Relaxed crystal structures

CdTe2 (P-421m), relaxed in r2SCAN+rVV10:
{"group": "P-42_1m", "cell": {"a": 6.281, "c": 5.048}, "sites": [["Cd", "2a", 0, 0, 0], ["Te", "4e", 0.1564, 0.6564, 0.3132]]}

HgTe2 (P-421m), relaxed in r2SCAN+rVV10:
{"group": "P-42_1m", "cell": {"a": 6.184, "c": 5.273}, "sites": [["Hg", "2a", 0, 0, 0], ["Te", "4e", 0.1585, 0.6585, 0.3094]]}

HgTe3 (C2), relaxed in r2SCAN:
{"group": "C2", "cell": {"a": 8.266, "b": 4.44, "c": 7.901, "beta": 109.55}, "sites": [["Hg", "2a", 0, 0, 0], ["Te", "4c", 0.8182, 0.0126, 0.2313], ["Te", "2b", 0, 0.4281, 0.5]]}

CdTe4 (P3121), relaxed in r2SCAN+rVV10:
{"group": "P3_121", "cell": {"a": 4.478, "c": 27.854}, "sites": [["Cd", "3a", 0.6069, 0, "1/3"], ["Te", "6c", 0.3744, 0.4076, 0.3912], ["Te", "6c", 0.8681, 0.5938, 0.4662]]}

HgTe5 (P3221), relaxed in r2SCAN:
{"group": "P3_221", "cell": {"a": 4.651, "c": 33.793}, "sites": [["Hg", "3a", 0.0431, 0, "2/3"], ["Te", "6c", 0.7956, 0.4638, 0.716], ["Te", "6c", 0.2724, 0.6644, 0.776], ["Te", "3b", 0.9016, 0, "1/6"]]}
